Relaxed surfaces of MgO (F-43m)

Miller indices refer to the conventional cell with roughly a = 4.6 Å. A slab's termination, or an adsorbate's site, needn't be the most stable one. Unless it was free, the lattice is the bulk crystal's, which may come from another functional.

A (110) slab (14 Mg and 14 O atoms), relaxed in r2SCAN with the first 8 atoms held:
28
Lattice="3.2274 0 0 0 4.5642 0 0 0 35.298" pbc="T T F"
Mg 1.614 2.282 15.228
O 0 3.423 15.228
Mg 0 0 16.842
O 1.614 1.141 16.842
Mg 1.614 2.282 18.456
O 0 3.423 18.456
Mg 0 0 20.07
O 1.614 1.141 20.07
O 1.614 1.076 7.216
Mg 0 0.137 7.314
Mg 1.614 2.283 8.744
O 0 3.41 8.77
O 1.614 1.141 10.384
Mg 0 4.562 10.396
Mg 1.614 2.278 11.998
O 0 3.419 12.003
O 1.614 1.138 13.614
Mg 0 4.561 13.616
Mg 1.614 2.279 21.682
O 0 3.42 21.684
O 1.614 1.137 23.295
Mg 0 4.56 23.3
Mg 1.614 2.28 24.902
O 0 3.423 24.914
O 1.614 1.128 26.528
Mg 0 0.001 26.554
Mg 1.614 2.42 27.984
O 0 3.358 28.082
